Relaxed structures from a DFT study of the bcc Mo(110) / Mo-terminated W5Si3-type Mo5Si3(110) junction

They can include metastable forms and reference structures, such as a clean host or a free molecule. Learned potentials proposed many of the starting structures, and made any amorphous part.

The stack (Mo162Si40, net moment 11.7 μB), relaxed in r2SCAN under constraints:
202
Lattice="9.6199 0 0 0 13.5012 0 0 0 35" pbc="T T F"
Mo 1.603 0 6.5
Mo 4.81 0 6.5
Mo 8.017 0 6.5
Mo 0 2.25 6.5
Mo 3.207 2.25 6.5
Mo 6.413 2.25 6.5
Mo 1.603 4.5 6.5
Mo 4.81 4.5 6.5
Mo 8.017 4.5 6.5
Mo 0 6.751 6.5
Mo 3.207 6.751 6.5
Mo 6.413 6.751 6.5
Mo 1.603 9.001 6.5
Mo 4.81 9.001 6.5
Mo 8.017 9.001 6.5
Mo 0 11.251 6.5
Mo 3.207 11.251 6.5
Mo 6.413 11.251 6.5
Mo 0 0 8.702
Mo 3.207 0 8.702
Mo 6.413 0 8.702
Mo 1.603 2.25 8.702
Mo 4.81 2.25 8.702
Mo 8.017 2.25 8.702
Mo 0 4.5 8.702
Mo 3.207 4.5 8.702
Mo 6.413 4.5 8.702
Mo 1.603 6.751 8.702
Mo 4.81 6.751 8.702
Mo 8.017 6.751 8.702
Mo 0 9.001 8.702
Mo 3.207 9.001 8.702
Mo 6.413 9.001 8.702
Mo 1.603 11.251 8.702
Mo 4.81 11.251 8.702
Mo 8.017 11.251 8.702
Mo 0.011 2.256 10.916
Mo 3.194 2.257 10.916
Mo 6.413 2.25 10.883
Mo 1.603 4.5 10.939
Mo 4.798 4.5 10.893
Mo 8.028 4.5 10.893
Mo 0.011 6.744 10.916
Mo 3.194 6.745 10.916
Mo 6.413 6.751 10.883
Mo 1.603 9.012 10.933
Mo 4.799 9.011 10.909
Mo 8.025 9.011 10.908
Mo 0.011 11.251 10.93
Mo 3.195 11.252 10.93
Mo 6.413 11.251 10.884
Mo 1.603 13.49 10.933
Mo 4.8 13.491 10.908
Mo 8.026 13.491 10.909
Mo 6.412 4.5 13.031
Mo 6.414 9.029 13.03
Mo 6.411 13.473 13.03
Mo 4.753 2.266 13.051
Mo 8.075 2.267 13.053
Mo 4.749 6.734 13.053
Mo 8.072 6.734 13.052
Mo 0.021 9.012 13.137
Mo 3.186 9.013 13.135
Mo 4.795 11.252 13.146
Mo 8.03 11.25 13.146
Mo 0.019 13.489 13.135
Mo 3.184 13.49 13.136
Mo 1.603 2.243 13.172
Mo 0.013 4.501 13.176
Mo 3.192 4.5 13.176
Mo 1.601 6.758 13.172
Mo 1.603 11.251 13.218
Mo 6.412 2.321 14.953
Mo 6.411 6.68 14.953
Mo 4.94 9.013 15.202
Mo 7.886 9.012 15.201
Mo 4.939 13.489 15.201
Mo 7.885 13.489 15.202
Mo 3.282 2.286 15.348
Mo 9.543 2.287 15.348
Mo 3.279 6.714 15.347
Mo 9.541 6.715 15.349
Mo 1.603 9.019 15.407
Mo 6.412 11.251 15.361
Mo 1.602 13.483 15.407
Mo 1.602 4.501 15.458
Mo 4.838 4.5 15.524
Mo 7.985 4.501 15.525
Mo 0.082 11.252 15.513
Mo 3.123 11.25 15.513
Mo 6.413 1.946 17.284
Mo 6.413 7.056 17.284
Mo 3.842 0.239 17.35
Mo 8.984 0.238 17.35
Mo 1.602 2.073 17.381
Mo 1.602 6.928 17.381
Mo 3.841 8.763 17.35
Mo 8.983 8.763 17.35
Si 6.411 4.501 17.81
Si 4.12 11.251 17.916
Si 8.704 11.251 17.916
Si 1.601 4.501 18.045
Mo 6.413 9.875 18.007
Mo 6.411 12.628 18.008
Mo 4.003 3.206 18.226
Mo 8.821 3.206 18.228
Mo 4.003 5.795 18.227
Mo 8.821 5.795 18.227
Mo 1.602 9.959 18.23
Mo 1.602 12.543 18.23
Si 5.202 1.119 19.304
Si 7.622 1.118 19.304
Si 5.202 7.883 19.303
Si 7.622 7.883 19.304
Si 0.41 1.135 19.384
Si 2.794 1.136 19.383
Si 0.41 7.866 19.384
Si 2.794 7.866 19.384
Mo 6.412 3.233 20.193
Mo 6.412 5.769 20.193
Mo 4.014 9.96 20.238
Mo 8.809 9.96 20.237
Mo 4.015 12.543 20.237
Mo 8.81 12.543 20.238
Mo 1.601 3.196 20.294
Mo 1.602 5.805 20.294
Si 6.412 11.251 20.31
Si 3.995 4.501 20.427
Si 8.828 4.501 20.427
Si 1.602 11.251 20.428
Mo 6.412 0.117 21.332
Mo 6.411 8.885 21.332
Mo 1.602 0.116 21.366
Mo 4.026 2.128 21.355
Mo 8.798 2.128 21.355
Mo 4.026 6.874 21.355
Mo 8.798 6.874 21.356
Mo 1.602 8.885 21.366
Si 4.014 0.014 22.708
Si 8.81 0.014 22.708
Si 1.601 2.234 22.722
Si 6.411 2.231 22.701
Mo 0.4 4.502 22.737
Mo 2.803 4.499 22.736
Mo 5.217 4.502 22.715
Mo 7.606 4.5 22.715
Si 1.602 6.767 22.722
Si 6.412 6.77 22.701
Si 4.013 8.988 22.708
Si 8.809 8.988 22.708
Mo 0.391 11.25 22.727
Mo 2.812 11.253 22.727
Mo 5.214 11.25 22.698
Mo 7.609 11.252 22.698
Mo 1.601 0.136 24.092
Mo 6.411 0.136 24.092
Mo 4.006 2.115 24.092
Mo 8.816 2.115 24.092
Mo 4.006 6.886 24.092
Mo 8.816 6.886 24.092
Mo 1.601 8.866 24.092
Mo 6.411 8.866 24.092
Si 4.006 4.501 25.021
Si 8.816 4.501 25.021
Si 1.601 11.251 25.021
Si 6.411 11.251 25.021
Mo 1.601 3.161 25.15
Mo 6.411 3.161 25.15
Mo 1.601 5.84 25.15
Mo 6.411 5.84 25.15
Mo 4.006 9.912 25.15
Mo 8.816 9.912 25.15
Mo 4.006 12.591 25.15
Mo 8.816 12.591 25.15
Si 0.398 1.125 26.162
Si 2.803 1.125 26.162
Si 5.208 1.125 26.162
Si 7.613 1.125 26.162
Si 0.398 7.876 26.162
Si 2.803 7.876 26.162
Si 5.208 7.876 26.162
Si 7.613 7.876 26.162
Mo 4.006 3.161 27.174
Mo 8.816 3.161 27.174
Mo 4.006 5.84 27.174
Mo 8.816 5.84 27.174
Mo 1.601 9.912 27.174
Mo 6.411 9.912 27.174
Mo 1.601 12.591 27.174
Mo 6.411 12.591 27.174
Si 1.601 4.501 27.303
Si 6.411 4.501 27.303
Si 4.006 11.251 27.303
Si 8.816 11.251 27.303
Mo 4.006 0.136 28.233
Mo 8.816 0.136 28.233
Mo 1.601 2.115 28.233
Mo 6.411 2.115 28.233
Mo 1.601 6.886 28.233
Mo 6.411 6.886 28.233
Mo 4.006 8.866 28.233
Mo 8.816 8.866 28.233

One of the parted halves (Mo90), relaxed in r2SCAN with the first 36 atoms held:
90
Lattice="9.6199 0 0 0 13.5012 0 0 0 35" pbc="T T F"
Mo 1.603 0 6.5
Mo 4.81 0 6.5
Mo 8.017 0 6.5
Mo 0 2.25 6.5
Mo 3.207 2.25 6.5
Mo 6.413 2.25 6.5
Mo 1.603 4.5 6.5
Mo 4.81 4.5 6.5
Mo 8.017 4.5 6.5
Mo 0 6.751 6.5
Mo 3.207 6.751 6.5
Mo 6.413 6.751 6.5
Mo 1.603 9.001 6.5
Mo 4.81 9.001 6.5
Mo 8.017 9.001 6.5
Mo 0 11.251 6.5
Mo 3.207 11.251 6.5
Mo 6.413 11.251 6.5
Mo 0 0 8.702
Mo 3.207 0 8.702
Mo 6.413 0 8.702
Mo 1.603 2.25 8.702
Mo 4.81 2.25 8.702
Mo 8.017 2.25 8.702
Mo 0 4.5 8.702
Mo 3.207 4.5 8.702
Mo 6.413 4.5 8.702
Mo 1.603 6.751 8.702
Mo 4.81 6.751 8.702
Mo 8.017 6.751 8.702
Mo 0 9.001 8.702
Mo 3.207 9.001 8.702
Mo 6.413 9.001 8.702
Mo 1.603 11.251 8.702
Mo 4.81 11.251 8.702
Mo 8.017 11.251 8.702
Mo 1.605 0 10.908
Mo 4.812 0 10.908
Mo 8.018 0 10.908
Mo 6.411 2.25 10.908
Mo 9.618 2.25 10.908
Mo 3.204 2.25 10.908
Mo 1.605 4.5 10.908
Mo 4.812 4.5 10.908
Mo 8.018 4.5 10.908
Mo 3.204 6.75 10.908
Mo 6.411 6.75 10.908
Mo 9.617 6.751 10.908
Mo 1.605 9.001 10.908
Mo 4.811 9.001 10.908
Mo 8.018 9 10.908
Mo 3.204 11.251 10.908
Mo 6.411 11.251 10.908
Mo 9.618 11.251 10.908
Mo -0.001 -0.001 13.132
Mo 3.206 0 13.131
Mo 6.413 -0.001 13.131
Mo 4.809 2.249 13.131
Mo 1.602 2.25 13.132
Mo 8.016 2.25 13.131
Mo -0.001 4.5 13.131
Mo 3.206 4.5 13.131
Mo 6.413 4.5 13.131
Mo 1.602 6.75 13.131
Mo 4.809 6.75 13.13
Mo 8.016 6.751 13.131
Mo 0 9 13.131
Mo 3.206 9 13.131
Mo 6.413 9.001 13.13
Mo 8.016 11.25 13.131
Mo 1.602 11.25 13.131
Mo 4.809 11.25 13.131
Mo 1.605 -0.001 15.21
Mo 4.813 0 15.21
Mo 8.019 -0.001 15.209
Mo 3.204 2.248 15.21
Mo 6.409 2.249 15.21
Mo 9.616 2.251 15.21
Mo 1.606 4.5 15.21
Mo 4.812 4.5 15.209
Mo 8.017 4.498 15.21
Mo 3.204 6.749 15.21
Mo 9.616 6.75 15.209
Mo 6.41 6.75 15.209
Mo 1.605 9 15.21
Mo 4.812 9 15.21
Mo 8.017 9 15.21
Mo 6.41 11.25 15.21
Mo 9.616 11.249 15.21
Mo 3.203 11.251 15.21

One of the parted halves (Mo72Si40), relaxed in r2SCAN with the first 48 atoms held:
112
Lattice="9.6199 0 0 0 13.5012 0 0 0 35" pbc="T T F"
Mo 1.601 0.136 24.092
Mo 6.411 0.136 24.092
Mo 4.006 2.115 24.092
Mo 8.816 2.115 24.092
Mo 4.006 6.886 24.092
Mo 8.816 6.886 24.092
Mo 1.601 8.866 24.092
Mo 6.411 8.866 24.092
Si 4.006 4.501 25.021
Si 8.816 4.501 25.021
Si 1.601 11.251 25.021
Si 6.411 11.251 25.021
Mo 1.601 3.161 25.15
Mo 6.411 3.161 25.15
Mo 1.601 5.84 25.15
Mo 6.411 5.84 25.15
Mo 4.006 9.912 25.15
Mo 8.816 9.912 25.15
Mo 4.006 12.591 25.15
Mo 8.816 12.591 25.15
Si 0.398 1.125 26.162
Si 2.803 1.125 26.162
Si 5.208 1.125 26.162
Si 7.613 1.125 26.162
Si 0.398 7.876 26.162
Si 2.803 7.876 26.162
Si 5.208 7.876 26.162
Si 7.613 7.876 26.162
Mo 4.006 3.161 27.174
Mo 8.816 3.161 27.174
Mo 4.006 5.84 27.174
Mo 8.816 5.84 27.174
Mo 1.601 9.912 27.174
Mo 6.411 9.912 27.174
Mo 1.601 12.591 27.174
Mo 6.411 12.591 27.174
Si 1.601 4.501 27.303
Si 6.411 4.501 27.303
Si 4.006 11.251 27.303
Si 8.816 11.251 27.303
Mo 4.006 0.136 28.233
Mo 8.816 0.136 28.233
Mo 1.601 2.115 28.233
Mo 6.411 2.115 28.233
Mo 1.601 6.886 28.233
Mo 6.411 6.886 28.233
Mo 4.006 8.866 28.233
Mo 8.816 8.866 28.233
Mo 4.006 0.267 17.428
Mo 8.817 0.266 17.428
Mo 1.6 1.985 17.428
Mo 6.41 1.985 17.429
Mo 1.601 7.019 17.428
Mo 6.411 7.019 17.427
Mo 4.005 8.733 17.428
Mo 8.817 8.733 17.428
Si 1.602 4.502 17.754
Si 6.412 4.502 17.754
Si 4.006 11.251 17.754
Si 8.816 11.25 17.754
Mo 4.008 3.199 18.28
Mo 8.818 3.2 18.28
Mo 4.006 5.803 18.28
Mo 8.816 5.804 18.28
Mo 1.603 9.949 18.28
Mo 6.413 9.949 18.28
Mo 1.6 12.553 18.28
Mo 6.411 12.553 18.279
Si 0.398 1.125 19.355
Si 2.804 1.125 19.354
Si 5.209 1.125 19.354
Si 7.613 1.126 19.354
Si 0.399 7.876 19.355
Si 2.804 7.876 19.356
Si 5.209 7.876 19.355
Si 7.614 7.876 19.355
Mo 1.601 3.264 20.19
Mo 6.411 3.264 20.191
Mo 1.601 5.737 20.191
Mo 6.411 5.738 20.191
Mo 4.006 10.015 20.191
Mo 8.816 10.015 20.191
Mo 4.006 12.488 20.191
Mo 8.816 12.489 20.19
Si 4.006 4.501 20.445
Si 8.816 4.501 20.445
Si 1.601 11.251 20.445
Si 6.411 11.251 20.445
Mo 1.6 0.116 21.322
Mo 6.41 0.116 21.321
Mo 4.007 2.136 21.322
Mo 8.817 2.136 21.322
Mo 4.007 6.867 21.323
Mo 8.816 6.867 21.322
Mo 1.601 8.886 21.323
Mo 6.411 8.886 21.322
Si 4.008 0.024 22.696
Si 8.818 0.024 22.696
Si 1.599 2.227 22.696
Si 6.409 2.227 22.696
Mo 0.41 4.503 22.72
Mo 2.793 4.499 22.72
Mo 5.22 4.503 22.721
Mo 7.603 4.499 22.72
Si 1.602 6.774 22.696
Si 6.412 6.774 22.696
Si 4.005 8.979 22.696
Si 8.815 8.978 22.696
Mo 0.387 11.249 22.721
Mo 5.197 11.25 22.72
Mo 2.814 11.253 22.72
Mo 7.624 11.253 22.72
